Relaxed structures from a DFT study of Cl on P's site in free-standing monolayer phosphorene

They can include metastable forms and reference structures, such as a clean host or a free molecule. Learned potentials proposed many of the starting structures, and made any amorphous part.

A slab (ClP143, charge -1, net moment 1 μB), relaxed in HSE06:
144
Lattice="19.7035 0 0 0 27.4992 0 0 0 18" pbc="T T F"
P 18.014 25.479 7.085
P 16.352 26.935 7.087
P 19.505 27.068 7.127
P 14.681 25.499 7.183
P 13.099 27.031 7.224
P 8.253 2.72 7.342
P 11.563 2.697 7.333
P 14.87 2.661 7.346
P 1.718 2.804 7.344
P 4.952 2.764 7.328
P 0.045 4.222 7.337
P 3.364 4.292 7.318
P 1.618 21.029 7.338
P 8.147 21.033 7.346
P 11.434 21.002 7.333
P 14.734 20.996 7.324
P 18.037 21.019 7.322
P 3.229 22.529 7.325
P 6.515 22.517 7.327
P 9.8 22.485 7.308
P 13.083 22.461 7.289
P 16.375 22.467 7.284
P 19.679 22.491 7.293
P 8.135 25.647 7.291
P 11.424 25.6 7.259
P 1.518 25.737 7.337
P 4.817 25.702 7.316
P 6.501 27.132 7.306
P 9.804 27.092 7.286
P 3.174 27.19 7.345
P 18.222 2.645 7.356
P 13.229 4.146 7.38
P 6.621 4.197 7.363
P 9.918 4.168 7.364
P 1.683 7.296 7.398
P 4.978 7.312 7.394
P 8.256 7.301 7.4
P 11.541 7.282 7.411
P 14.828 7.274 7.409
P 18.088 7.276 7.425
P 0.025 8.749 7.425
P 13.186 8.743 7.428
P 3.323 8.77 7.412
P 6.621 8.781 7.417
P 9.905 8.757 7.425
P 16.456 8.754 7.43
P 1.654 11.865 7.432
P 4.941 11.867 7.434
P 8.228 11.87 7.438
P 11.51 11.87 7.437
P 14.791 11.869 7.438
P 18.074 11.866 7.436
P 0.011 13.334 7.434
P 3.295 13.334 7.434
P 6.581 13.336 7.436
P 9.867 13.339 7.437
P 13.15 13.339 7.437
P 16.432 13.335 7.436
P 1.63 16.443 7.412
P 4.91 16.442 7.415
P 8.189 16.443 7.415
P 11.475 16.442 7.412
P 14.764 16.443 7.409
P 18.051 16.443 7.408
P 3.269 17.913 7.395
P 6.547 17.913 7.394
P 9.83 17.91 7.393
P 13.117 17.909 7.389
P 16.406 17.91 7.384
P 19.691 17.911 7.387
P 4.87 21.058 7.356
P 16.554 4.064 7.504
P 18.649 1.166 9.021
P 16.524 0.19 9.159
P 18.005 24.819 9.231
P 13.189 0.313 9.314
P 14.911 1.707 9.344
P 13.084 23.319 9.348
P 16.377 23.335 9.34
P 11.448 24.794 9.342
P 14.723 24.788 9.295
P 6.528 0.444 9.382
P 9.861 0.387 9.37
P 3.147 0.54 9.405
P 11.561 1.81 9.379
P 4.882 1.917 9.396
P 8.224 1.87 9.403
P 1.546 2.059 9.389
P 0.061 4.978 9.445
P 3.345 4.995 9.429
P 6.614 4.994 9.449
P 9.904 4.966 9.448
P 16.397 18.769 9.445
P 19.678 18.772 9.449
P 1.615 20.241 9.43
P 4.89 20.246 9.44
P 8.173 20.239 9.434
P 11.458 20.23 9.427
P 14.747 20.232 9.421
P 18.036 20.242 9.419
P 9.792 23.345 9.368
P 3.205 23.4 9.389
P 6.496 23.381 9.386
P 19.643 23.36 9.353
P 8.157 24.826 9.366
P 1.548 24.863 9.398
P 4.855 24.859 9.382
P 13.201 4.949 9.462
P 8.269 6.445 9.463
P 11.556 6.42 9.472
P 14.837 6.422 9.476
P 18.115 6.442 9.499
P 1.693 6.456 9.463
P 4.98 6.474 9.46
P 0.026 9.564 9.506
P 3.312 9.567 9.498
P 6.602 9.575 9.502
P 9.884 9.571 9.506
P 13.168 9.565 9.507
P 16.444 9.569 9.51
P 1.666 11.035 9.506
P 4.952 11.039 9.508
P 8.243 11.044 9.512
P 11.527 11.037 9.509
P 14.803 11.04 9.513
P 18.087 11.035 9.511
P -0.001 14.169 9.507
P 3.282 14.166 9.507
P 6.567 14.167 9.509
P 9.852 14.172 9.509
P 13.136 14.174 9.508
P 16.42 14.173 9.508
P 1.64 15.638 9.497
P 4.923 15.636 9.498
P 8.205 15.639 9.499
P 11.491 15.643 9.497
P 14.777 15.643 9.495
P 18.062 15.642 9.494
P 3.256 18.771 9.458
P 6.53 18.774 9.456
P 9.814 18.765 9.456
P 13.105 18.763 9.452
P 16.482 4.957 9.553
Cl 18.187 2.129 10.915

A slab (ClP143, charge -2), relaxed in HSE06:
144
Lattice="19.7035 0 0 0 27.4992 0 0 0 18" pbc="T T F"
P 18.048 25.555 6.98
P 16.359 26.975 7.05
P 3.272 17.914 7.145
P 6.55 17.908 7.141
P 9.835 17.901 7.136
P 13.126 17.904 7.132
P 16.416 17.911 7.131
P 19.698 17.915 7.135
P 8.149 21.031 7.121
P 11.441 20.998 7.102
P 14.75 21.005 7.099
P 18.051 21.043 7.11
P 1.619 21.056 7.134
P 4.867 21.067 7.141
P 3.235 22.549 7.143
P 6.519 22.518 7.13
P 9.806 22.48 7.097
P 13.09 22.46 7.079
P 16.385 22.486 7.092
P 19.685 22.524 7.098
P 14.703 25.518 7.054
P 8.141 25.636 7.138
P 11.433 25.595 7.105
P 13.102 27.03 7.105
P 9.809 27.08 7.146
P 8.264 2.742 7.24
P 11.572 2.72 7.244
P 1.657 11.84 7.229
P 4.942 11.846 7.226
P 18.082 11.841 7.231
P 8.231 11.856 7.226
P 11.516 11.858 7.222
P 14.801 11.851 7.226
P 0.017 13.311 7.207
P 3.296 13.312 7.206
P 6.581 13.318 7.204
P 9.871 13.326 7.202
P 13.16 13.323 7.202
P 16.444 13.315 7.206
P 1.634 16.443 7.162
P 4.91 16.44 7.163
P 8.192 16.436 7.159
P 11.483 16.435 7.154
P 14.776 16.44 7.153
P 18.06 16.443 7.156
P 4.812 25.713 7.205
P 1.509 25.78 7.223
P 6.512 27.123 7.179
P 19.518 27.155 7.157
P 14.872 2.668 7.322
P 4.957 2.778 7.253
P 6.623 4.208 7.281
P 9.927 4.189 7.269
P 13.242 4.159 7.321
P 3.359 4.304 7.256
P 1.682 7.241 7.314
P 18.098 7.226 7.338
P 4.984 7.287 7.282
P 8.257 7.299 7.27
P 11.546 7.283 7.28
P 14.83 7.263 7.286
P 0.03 8.701 7.3
P 3.314 8.726 7.279
P 13.193 8.741 7.27
P 16.478 8.718 7.296
P 6.617 8.773 7.267
P 9.906 8.755 7.27
P 3.185 27.207 7.299
P 1.746 2.763 7.405
P 0.034 4.129 7.39
P 18.196 2.564 7.476
P 16.574 4.043 7.51
P 14.721 24.748 9.145
P 18.001 24.811 9.097
P 16.438 0.16 9.158
P 13.155 0.289 9.204
P 9.865 0.369 9.234
P 18.508 1.151 9.238
P 1.645 15.642 9.249
P 4.925 15.64 9.249
P 8.21 15.641 9.245
P 11.499 15.646 9.242
P 14.786 15.648 9.242
P 18.069 15.646 9.246
P 9.821 18.742 9.203
P 13.115 18.745 9.199
P 3.258 18.759 9.216
P 6.534 18.755 9.209
P 16.407 18.759 9.199
P 19.683 18.763 9.206
P 1.619 20.231 9.216
P 4.896 20.229 9.213
P 8.18 20.215 9.199
P 11.464 20.207 9.188
P 14.754 20.217 9.186
P 18.043 20.234 9.197
P 6.507 23.341 9.205
P 9.799 23.304 9.171
P 13.087 23.278 9.152
P 16.385 23.307 9.167
P 3.212 23.372 9.229
P 19.65 23.36 9.18
P 4.871 24.821 9.248
P 8.168 24.785 9.2
P 11.453 24.752 9.172
P 6.57 0.433 9.251
P 14.848 1.69 9.308
P 11.548 1.79 9.272
P 4.935 1.898 9.314
P 8.249 1.857 9.285
P 9.909 5 9.347
P 8.273 6.476 9.346
P 3.316 9.58 9.342
P 6.608 9.601 9.336
P 9.889 9.601 9.336
P 13.172 9.593 9.336
P 1.67 11.046 9.319
P 18.094 11.05 9.323
P 4.952 11.056 9.315
P 8.247 11.073 9.316
P 11.532 11.065 9.309
P 14.812 11.061 9.316
P 0.005 14.174 9.269
P 3.285 14.171 9.269
P 6.569 14.171 9.268
P 9.858 14.178 9.265
P 13.145 14.18 9.265
P 16.428 14.179 9.268
P 1.566 24.851 9.264
P 3.218 0.535 9.378
P 1.659 2.052 9.443
P 3.363 4.994 9.365
P 6.627 5.017 9.361
P 13.197 4.994 9.389
P 1.701 6.45 9.401
P 4.987 6.491 9.363
P 11.553 6.461 9.357
P 14.829 6.472 9.374
P 18.119 6.451 9.441
P 0.031 9.577 9.357
P 16.449 9.587 9.356
P 0.062 4.972 9.46
P 16.455 5 9.531
Cl 17.754 2.327 11.02

A slab (ClP143, charge -2), relaxed in HSE06:
144
Lattice="19.7035 0 0 0 27.4992 0 0 0 18" pbc="T T F"
P 0.002 8.713 7.237
P 3.274 8.721 7.236
P 13.142 8.742 7.238
P 16.426 8.724 7.239
P 6.567 8.754 7.23
P 9.852 8.757 7.231
P 1.641 11.868 7.183
P 4.921 11.87 7.181
P 8.209 11.876 7.182
P 11.499 11.874 7.182
P 14.785 11.871 7.183
P 18.066 11.868 7.184
P 0.002 13.341 7.187
P 3.28 13.342 7.185
P 6.563 13.343 7.183
P 9.855 13.343 7.182
P 13.143 13.343 7.183
P 16.427 13.341 7.185
P 4.918 16.49 7.246
P 8.211 16.469 7.239
P 11.498 16.473 7.241
P 14.788 16.487 7.244
P 18.07 16.499 7.25
P 1.641 7.239 7.275
P 18.061 7.246 7.275
P 4.933 7.271 7.269
P 8.211 7.287 7.267
P 11.491 7.284 7.274
P 14.777 7.264 7.279
P 1.639 16.5 7.251
P 6.573 17.945 7.293
P 9.853 17.94 7.291
P 13.137 17.947 7.291
P 0.002 17.976 7.307
P 3.282 17.968 7.299
P 16.425 17.965 7.296
P -0.001 4.103 7.399
P 6.573 4.147 7.413
P 9.847 4.145 7.422
P 16.401 4.147 7.398
P 3.309 4.175 7.367
P 13.12 4.15 7.422
P 1.686 2.676 7.493
P 4.934 2.684 7.487
P 8.209 2.68 7.498
P 11.484 2.681 7.497
P 14.756 2.683 7.517
P 18.026 2.656 7.452
P 1.622 21.141 7.495
P 4.926 21.07 7.465
P 8.209 21.068 7.473
P 11.492 21.067 7.466
P 14.779 21.074 7.453
P 18.091 21.13 7.49
P 13.132 22.533 7.548
P 6.569 22.534 7.558
P 9.85 22.531 7.552
P -0.001 22.637 7.626
P 3.303 22.563 7.59
P 16.413 22.557 7.555
P 8.189 25.602 7.693
P 11.49 25.611 7.69
P 14.782 25.588 7.729
P 6.53 27.039 7.71
P 9.836 27.058 7.662
P 13.146 27.051 7.691
P 4.876 25.6 7.78
P 3.231 27.036 7.833
P 16.389 27.071 7.814
P 1.533 25.703 7.998
P 18.197 25.872 8.038
P 19.614 0.213 8.817
P 0.002 9.587 9.295
P 3.282 9.592 9.294
P 6.569 9.609 9.29
P 9.852 9.616 9.291
P 13.138 9.608 9.295
P 16.423 9.595 9.296
P 1.64 11.057 9.267
P 4.919 11.065 9.265
P 8.208 11.08 9.267
P 11.498 11.077 9.267
P 14.786 11.068 9.267
P 18.068 11.058 9.267
P 0.002 14.146 9.272
P 3.281 14.144 9.27
P 6.563 14.142 9.268
P 9.855 14.137 9.268
P 13.143 14.142 9.268
P 16.426 14.145 9.27
P 1.642 15.613 9.303
P 4.923 15.61 9.299
P 8.211 15.601 9.294
P 11.497 15.603 9.295
P 14.784 15.61 9.297
P 18.065 15.613 9.302
P 3.294 5.024 9.426
P 16.42 5.035 9.443
P 19.7 5.002 9.443
P 6.57 5.075 9.444
P 9.847 5.082 9.449
P 1.636 6.475 9.378
P 4.915 6.525 9.371
P 8.206 6.543 9.372
P 11.489 6.545 9.379
P 14.785 6.517 9.384
P 18.073 6.488 9.379
P 0.001 18.703 9.421
P 3.278 18.697 9.412
P 6.57 18.66 9.406
P 9.854 18.66 9.405
P 13.142 18.671 9.402
P 16.426 18.693 9.408
P 18.089 1.881 9.534
P 13.123 5.074 9.452
P 4.938 20.14 9.492
P 8.212 20.122 9.494
P 11.493 20.126 9.488
P 14.776 20.146 9.482
P 1.643 20.17 9.508
P 18.06 20.166 9.505
P 1.618 2.017 9.586
P 4.939 2.01 9.621
P 8.209 1.959 9.613
P 11.471 1.951 9.61
P 6.556 0.522 9.712
P 9.837 0.487 9.689
P 13.123 0.515 9.711
P 14.721 2.026 9.652
P 3.339 23.126 9.737
P 6.584 23.234 9.683
P 13.12 23.236 9.67
P 16.389 23.185 9.686
P 9.852 23.251 9.667
P 8.212 24.715 9.739
P 11.491 24.717 9.734
P 3.274 0.6 9.778
P 16.353 0.565 9.773
P 19.698 23.255 9.775
P 4.925 24.668 9.812
P 14.77 24.685 9.768
P 1.727 24.639 9.896
P 17.998 24.681 9.892
Cl 0.011 27.097 10.819

A slab (ClP143), relaxed in rev-vdW-DF2:
144
Lattice="19.8523 0 0 0 27.2467 0 0 0 18" pbc="T T F"
P 18.27 2.738 6.909
P 16.443 26.647 6.887
P 14.773 25.187 7.048
P 18.194 25.279 7.026
P 14.957 2.702 7.081
P 13.206 26.778 7.08
P 11.62 2.67 7.187
P 13.273 4.174 7.196
P 16.613 4.195 7.207
P 11.522 20.794 7.235
P 14.863 20.802 7.212
P 18.203 20.848 7.233
P 9.882 22.314 7.241
P 13.185 22.277 7.2
P 16.516 22.305 7.207
P 11.514 25.329 7.183
P 9.892 26.852 7.232
P 19.576 27.024 7.154
P 8.298 2.657 7.336
P 9.948 4.154 7.277
P 4.981 7.175 7.324
P 8.3 7.188 7.301
P 11.613 7.188 7.28
P 14.928 7.179 7.28
P 18.232 7.171 7.328
P 0.037 8.654 7.327
P 3.317 8.66 7.338
P 6.637 8.676 7.297
P 9.957 8.682 7.287
P 13.274 8.673 7.29
P 16.58 8.671 7.293
P 1.662 11.726 7.307
P 4.967 11.726 7.303
P 8.279 11.731 7.289
P 11.591 11.736 7.283
P 14.898 11.737 7.282
P 18.208 11.731 7.294
P 0.01 13.223 7.291
P 3.313 13.221 7.294
P 6.619 13.221 7.288
P 9.931 13.227 7.281
P 13.243 13.232 7.278
P 16.555 13.227 7.282
P 1.648 16.287 7.281
P 4.946 16.288 7.284
P 8.245 16.29 7.277
P 11.559 16.288 7.267
P 14.879 16.285 7.26
P 18.194 16.285 7.267
P 3.296 17.785 7.282
P 6.592 17.788 7.277
P 9.9 17.781 7.268
P 13.219 17.777 7.255
P 16.536 17.777 7.252
P 19.846 17.78 7.265
P 1.648 20.866 7.279
P 4.899 20.902 7.302
P 8.203 20.852 7.269
P -0.001 22.355 7.262
P 3.253 22.407 7.308
P 6.566 22.373 7.297
P 8.203 25.386 7.289
P 0.139 4.106 7.378
P 6.626 4.138 7.38
P 1.68 7.15 7.369
P 4.839 25.529 7.421
P 6.589 26.926 7.401
P 5.028 2.587 7.536
P 1.506 25.704 7.534
P 3.284 3.956 7.568
P 3.235 27.109 7.571
P 1.602 2.487 7.867
P 18.546 1.321 8.653
P 16.626 0.222 8.964
P 15.049 1.802 9.142
P 13.356 0.338 9.195
P 14.837 24.583 9.226
P 18.137 24.645 9.216
P 11.714 1.843 9.287
P 13.279 4.873 9.348
P 14.869 20.063 9.35
P 13.202 23.076 9.314
P 16.511 23.122 9.31
P 11.56 24.579 9.321
P 10.042 0.37 9.355
P 16.59 4.85 9.381
P 9.977 4.915 9.408
P 8.337 6.431 9.432
P 11.643 6.39 9.397
P 14.936 6.353 9.393
P 0.014 9.465 9.44
P 6.638 9.462 9.421
P 9.951 9.462 9.411
P 13.258 9.46 9.413
P 16.559 9.462 9.416
P 1.668 10.958 9.437
P 4.983 10.957 9.431
P 8.292 10.954 9.413
P 11.603 10.956 9.408
P 14.907 10.958 9.408
P 18.21 10.957 9.421
P 3.305 14.016 9.414
P 6.614 14.012 9.409
P 9.923 14.019 9.401
P 13.233 14.023 9.398
P 16.541 14.022 9.402
P 19.848 14.019 9.41
P 1.651 15.511 9.407
P 4.959 15.507 9.409
P 8.264 15.509 9.402
P 11.575 15.515 9.393
P 14.887 15.517 9.389
P 18.195 15.515 9.396
P 3.284 18.574 9.405
P 6.581 18.582 9.398
P 9.891 18.566 9.39
P 13.215 18.567 9.374
P 16.529 18.575 9.368
P 19.831 18.578 9.384
P 1.632 20.069 9.398
P 4.926 20.078 9.413
P 8.239 20.068 9.392
P 11.551 20.054 9.37
P 18.179 20.073 9.361
P 6.569 23.134 9.425
P 9.901 23.092 9.364
P 3.217 23.193 9.441
P 19.778 23.153 9.38
P 8.256 24.597 9.406
P 6.773 0.363 9.547
P 8.409 1.873 9.46
P 19.831 4.895 9.486
P 6.667 4.957 9.485
P 1.653 6.395 9.508
P 18.192 6.401 9.455
P 5.011 6.457 9.461
P 3.326 9.466 9.451
P 4.913 24.641 9.494
P 1.543 24.683 9.548
P 3.366 4.971 9.601
P 3.463 0.483 9.748
P 5.172 1.896 9.673
P 2.034 2.163 10.133
Cl 0.606 0.972 11.113

A slab (ClP143, charge -1, net moment 1 μB), relaxed in rev-vdW-DF2:
144
Lattice="19.8523 0 0 0 27.2467 0 0 0 18" pbc="T T F"
P 18.162 25.224 7.079
P 16.479 26.698 7.086
P 19.659 26.838 7.077
P 14.794 25.238 7.187
P 13.206 26.801 7.232
P 11.651 2.636 7.319
P 14.987 2.605 7.326
P 18.349 2.601 7.288
P 1.709 2.73 7.339
P 4.987 2.689 7.323
P 8.315 2.653 7.331
P 9.99 4.129 7.333
P 13.328 4.111 7.35
P 0.041 4.192 7.297
P 3.379 4.229 7.296
P 6.666 4.152 7.334
P 1.692 7.196 7.317
P 5.009 7.206 7.317
P 8.316 7.193 7.324
P 11.628 7.176 7.336
P 14.939 7.174 7.33
P 0.019 8.672 7.334
P 3.345 8.694 7.318
P 6.668 8.699 7.324
P 9.977 8.675 7.333
P 13.282 8.666 7.336
P 16.577 8.68 7.341
P 1.665 11.735 7.318
P 4.978 11.736 7.32
P 8.29 11.74 7.325
P 11.598 11.742 7.324
P 14.902 11.741 7.326
P 18.209 11.736 7.323
P 0.01 13.23 7.322
P 3.319 13.228 7.322
P 6.631 13.23 7.326
P 9.941 13.235 7.328
P 13.249 13.236 7.328
P 16.556 13.232 7.326
P 1.645 16.286 7.327
P 4.949 16.284 7.331
P 8.253 16.287 7.332
P 11.564 16.289 7.329
P 14.879 16.288 7.324
P 18.19 16.287 7.322
P 3.297 17.779 7.327
P 6.598 17.781 7.329
P 9.905 17.779 7.33
P 13.22 17.78 7.324
P 16.534 17.78 7.316
P 19.843 17.779 7.317
P 1.638 20.827 7.316
P 8.213 20.837 7.327
P 11.524 20.802 7.314
P 14.854 20.801 7.305
P 18.18 20.822 7.297
P 4.91 20.864 7.336
P 6.569 22.345 7.323
P 9.88 22.312 7.304
P 13.186 22.286 7.284
P 16.507 22.295 7.273
P 19.838 22.313 7.273
P 3.255 22.356 7.314
P 11.518 25.348 7.273
P 4.863 25.445 7.321
P 8.206 25.392 7.305
P 1.529 25.487 7.336
P 6.56 26.901 7.315
P 9.887 26.863 7.299
P 3.205 26.959 7.331
P 18.218 7.176 7.351
P 16.675 4.043 7.478
P 18.837 1.131 8.988
P 16.669 0.15 9.199
P 14.844 24.582 9.346
P 18.159 24.618 9.275
P 13.304 0.296 9.366
P 6.584 0.416 9.439
P 9.944 0.369 9.428
P 3.174 0.501 9.443
P 15.047 1.713 9.379
P 11.658 1.819 9.423
P 4.921 1.913 9.448
P 1.548 2.045 9.436
P 0.055 4.923 9.447
P 3.358 4.934 9.437
P 1.698 6.426 9.44
P 5.009 6.435 9.441
P 8.327 6.41 9.447
P 3.334 9.463 9.445
P 6.649 9.469 9.448
P 1.676 10.955 9.444
P 4.988 10.957 9.444
P 8.304 10.961 9.449
P 11.612 10.956 9.446
P 0 14.011 9.449
P 3.307 14.006 9.449
P 18.2 15.508 9.45
P 13.21 18.56 9.447
P 16.528 18.567 9.439
P 19.831 18.568 9.442
P 1.632 20.06 9.449
P 11.548 20.05 9.445
P 14.866 20.055 9.439
P 18.179 20.064 9.435
P 6.548 23.149 9.437
P 9.874 23.109 9.419
P 13.194 23.084 9.397
P 16.517 23.111 9.384
P 19.802 23.127 9.39
P 3.229 23.174 9.435
P 8.226 24.616 9.427
P 11.544 24.583 9.402
P 4.894 24.654 9.437
P 8.289 1.876 9.45
P 6.658 4.935 9.454
P 9.977 4.907 9.454
P 13.302 4.894 9.47
P 11.642 6.387 9.457
P 14.947 6.396 9.457
P 18.246 6.412 9.487
P 0.024 9.461 9.457
P 9.958 9.465 9.453
P 13.266 9.463 9.456
P 16.565 9.469 9.464
P 14.912 10.963 9.452
P 18.222 10.957 9.45
P 6.617 14.006 9.452
P 9.928 14.014 9.452
P 13.237 14.018 9.452
P 16.546 14.016 9.451
P 1.654 15.502 9.452
P 4.961 15.499 9.454
P 8.267 15.503 9.454
P 11.579 15.51 9.453
P 14.891 15.511 9.45
P 3.284 18.565 9.452
P 6.581 18.571 9.451
P 9.89 18.561 9.453
P 4.928 20.067 9.458
P 8.237 20.06 9.452
P 1.561 24.663 9.451
P 16.599 4.904 9.573
Cl 18.284 2.203 10.923

A slab (ClP143, charge -2), relaxed in r2SCAN+rVV10:
144
Lattice="19.7268 0 0 0 27.5215 0 0 0 18" pbc="T T F"
P 14.705 25.51 7.118
P 18.056 25.54 7.061
P 16.367 26.966 7.091
P 19.547 27.13 7.107
P 8.271 2.72 7.222
P 11.581 2.699 7.223
P 4.96 2.756 7.227
P 6.628 4.189 7.236
P 9.936 4.171 7.228
P 3.366 4.284 7.2
P 1.679 7.265 7.243
P 4.985 7.304 7.219
P 8.264 7.306 7.215
P 11.559 7.286 7.229
P 14.847 7.267 7.233
P 3.316 8.749 7.225
P 13.208 8.746 7.229
P 6.626 8.787 7.22
P 9.917 8.762 7.225
P 1.653 11.87 7.226
P 4.943 11.877 7.223
P 8.238 11.885 7.226
P 11.527 11.886 7.222
P 14.816 11.879 7.226
P 18.099 11.87 7.229
P 0.011 13.343 7.231
P 3.294 13.343 7.23
P 6.585 13.348 7.231
P 16.46 13.345 7.232
P 9.88 13.355 7.229
P 13.173 13.352 7.229
P 1.63 16.471 7.244
P 4.91 16.469 7.246
P 8.197 16.467 7.243
P 11.494 16.468 7.238
P 14.79 16.471 7.236
P 18.077 16.471 7.238
P 3.269 17.942 7.246
P 6.552 17.938 7.245
P 9.842 17.932 7.242
P 13.139 17.935 7.235
P 16.433 17.941 7.233
P 19.716 17.943 7.234
P 8.154 21.048 7.242
P 11.451 21.013 7.226
P 14.766 21.026 7.225
P 18.067 21.055 7.23
P 6.52 22.533 7.246
P 9.813 22.496 7.214
P 13.101 22.477 7.201
P 16.405 22.504 7.203
P 19.704 22.531 7.205
P 3.229 22.561 7.249
P 8.147 25.637 7.211
P 11.441 25.6 7.183
P 13.113 27.033 7.152
P 6.515 27.124 7.217
P 9.815 27.086 7.195
P 14.887 2.645 7.302
P 1.734 2.76 7.338
P 0.031 4.14 7.316
P 13.256 4.141 7.277
P 18.112 7.239 7.283
P 0.02 8.72 7.252
P 16.491 8.731 7.253
P 1.615 21.066 7.251
P 4.866 21.083 7.261
P 4.821 25.706 7.262
P 1.51 25.762 7.277
P 3.184 27.196 7.309
P 18.231 2.561 7.386
P 16.593 4.022 7.469
P 18.618 1.135 9.134
P 16.481 0.182 9.179
P 13.174 0.314 9.248
P 14.735 24.79 9.238
P 18.028 24.845 9.214
P 6.562 0.45 9.287
P 9.869 0.39 9.279
P 14.879 1.709 9.316
P 11.559 1.813 9.281
P 4.919 1.913 9.314
P 8.246 1.878 9.297
P 3.358 5.008 9.311
P 6.627 5.024 9.317
P 9.917 5.002 9.311
P 1.697 6.464 9.337
P 4.987 6.498 9.309
P 8.279 6.478 9.301
P 11.567 6.459 9.317
P 14.851 6.464 9.331
P 0.026 9.571 9.336
P 3.315 9.575 9.315
P 6.612 9.593 9.31
P 9.898 9.591 9.312
P 13.187 9.583 9.316
P 16.464 9.58 9.338
P 1.667 11.042 9.316
P 4.954 11.049 9.311
P 18.111 11.043 9.324
P 8.255 11.064 9.314
P 11.544 11.054 9.307
P 14.825 11.054 9.317
P 0 14.167 9.326
P 3.284 14.164 9.324
P 6.572 14.164 9.323
P 9.867 14.172 9.32
P 13.158 14.173 9.321
P 16.444 14.172 9.325
P 1.641 15.636 9.334
P 4.926 15.633 9.331
P 8.215 15.635 9.327
P 11.51 15.641 9.324
P 14.8 15.643 9.325
P 18.086 15.641 9.331
P 3.256 18.765 9.341
P 6.535 18.766 9.333
P 9.827 18.752 9.33
P 13.128 18.756 9.324
P 16.423 18.767 9.325
P 19.702 18.77 9.331
P 4.893 20.24 9.347
P 8.184 20.227 9.332
P 11.474 20.218 9.322
P 14.77 20.229 9.323
P 18.061 20.243 9.335
P 9.806 23.339 9.293
P 13.1 23.315 9.278
P 16.403 23.349 9.284
P 3.207 23.41 9.34
P 6.508 23.377 9.325
P 19.671 23.385 9.299
P 8.171 24.821 9.3
P 11.462 24.79 9.276
P 4.868 24.86 9.337
P 3.196 0.547 9.377
P 1.625 2.066 9.391
P 0.062 4.983 9.404
P 13.213 4.99 9.351
P 18.136 6.454 9.398
P 1.615 20.24 9.351
P 1.557 24.886 9.36
P 16.48 4.992 9.498
Cl 17.926 2.379 10.939

A slab (ClP143, charge -2), relaxed in rev-vdW-DF2:
144
Lattice="19.8523 0 0 0 27.2467 0 0 0 18" pbc="T T F"
P 18.17 25.265 7.042
P 14.79 25.228 7.1
P 16.463 26.71 7.062
P 13.198 26.786 7.145
P 19.668 26.883 7.059
P 4.99 2.722 7.244
P 8.324 2.68 7.249
P 11.657 2.66 7.249
P 3.391 4.278 7.234
P 1.628 20.83 7.249
P 8.206 20.817 7.245
P 11.521 20.778 7.229
P 14.861 20.799 7.227
P 18.181 20.824 7.228
P 6.562 22.327 7.236
P 9.875 22.288 7.205
P 13.181 22.27 7.192
P 16.511 22.3 7.188
P 19.833 22.319 7.181
P 3.248 22.353 7.232
P 11.513 25.335 7.176
P 4.853 25.44 7.243
P 8.2 25.374 7.202
P 9.879 26.846 7.196
P 6.557 26.885 7.21
P 14.99 2.607 7.323
P 1.737 2.744 7.316
P 13.343 4.123 7.322
P 0.028 4.154 7.332
P 6.672 4.173 7.275
P 10 4.155 7.272
P 1.688 7.177 7.305
P 5.018 7.217 7.284
P 8.317 7.218 7.283
P 11.634 7.196 7.301
P 14.943 7.179 7.3
P 18.223 7.15 7.35
P 0.017 8.653 7.331
P 3.336 8.685 7.3
P 6.67 8.725 7.297
P 9.982 8.694 7.305
P 13.292 8.68 7.311
P 16.594 8.667 7.335
P 1.661 11.725 7.298
P 4.974 11.732 7.295
P 8.291 11.742 7.301
P 11.601 11.744 7.297
P 14.91 11.737 7.302
P 18.213 11.726 7.303
P 0.009 13.222 7.298
P 3.313 13.22 7.295
P 6.627 13.227 7.297
P 9.943 13.236 7.298
P 13.256 13.233 7.299
P 16.564 13.225 7.301
P 1.639 16.279 7.284
P 4.941 16.275 7.286
P 8.249 16.275 7.284
P 11.567 16.279 7.28
P 14.884 16.281 7.278
P 18.192 16.28 7.279
P 3.29 17.771 7.268
P 6.592 17.768 7.269
P 9.903 17.766 7.269
P 13.223 17.77 7.261
P 16.538 17.774 7.256
P 19.841 17.775 7.255
P 4.897 20.854 7.261
P 1.518 25.496 7.265
P 3.202 26.956 7.281
P 18.353 2.544 7.351
P 16.697 4.014 7.513
P 18.819 1.08 9.07
P 16.613 0.135 9.181
P 18.151 24.625 9.231
P 13.269 0.278 9.284
P 6.595 0.417 9.325
P 9.933 0.357 9.323
P 11.64 1.8 9.336
P 6.546 23.137 9.347
P 9.868 23.095 9.317
P 13.187 23.072 9.301
P 16.511 23.112 9.302
P 19.798 23.136 9.307
P 8.223 24.601 9.325
P 11.536 24.567 9.303
P 14.832 24.576 9.258
P 3.2 0.514 9.39
P 14.997 1.686 9.362
P 4.939 1.906 9.36
P 8.294 1.868 9.353
P 1.608 2.062 9.395
P 3.372 4.917 9.392
P 6.666 4.94 9.401
P 9.979 4.918 9.399
P 13.301 4.905 9.441
P 1.706 6.404 9.429
P 5.013 6.434 9.401
P 8.329 6.418 9.399
P 11.642 6.397 9.418
P 14.948 6.404 9.428
P 3.335 9.456 9.428
P 6.654 9.477 9.425
P 9.961 9.475 9.429
P 13.271 9.467 9.436
P 1.677 10.948 9.428
P 4.984 10.956 9.421
P 8.307 10.973 9.427
P 11.617 10.963 9.421
P 14.919 10.964 9.432
P 18.226 10.95 9.437
P -0.001 14.016 9.423
P 3.303 14.011 9.42
P 6.613 14.011 9.419
P 9.93 14.023 9.419
P 13.242 14.025 9.421
P 16.548 14.023 9.424
P 1.651 15.508 9.419
P 4.956 15.504 9.416
P 8.265 15.508 9.412
P 11.584 15.518 9.41
P 14.894 15.519 9.411
P 18.201 15.515 9.417
P 3.276 18.571 9.391
P 6.574 18.573 9.385
P 9.888 18.558 9.387
P 13.213 18.566 9.379
P 16.528 18.577 9.376
P 19.827 18.579 9.381
P 11.545 20.049 9.366
P 1.627 20.069 9.393
P 4.922 20.07 9.388
P 8.234 20.057 9.375
P 14.865 20.064 9.366
P 18.177 20.076 9.376
P 3.225 23.17 9.356
P 4.895 24.644 9.356
P 1.562 24.664 9.383
P 0.065 4.893 9.479
P 18.253 6.389 9.494
P 0.026 9.453 9.453
P 16.568 9.464 9.459
P 16.585 4.901 9.599
Cl 18.075 2.337 10.958
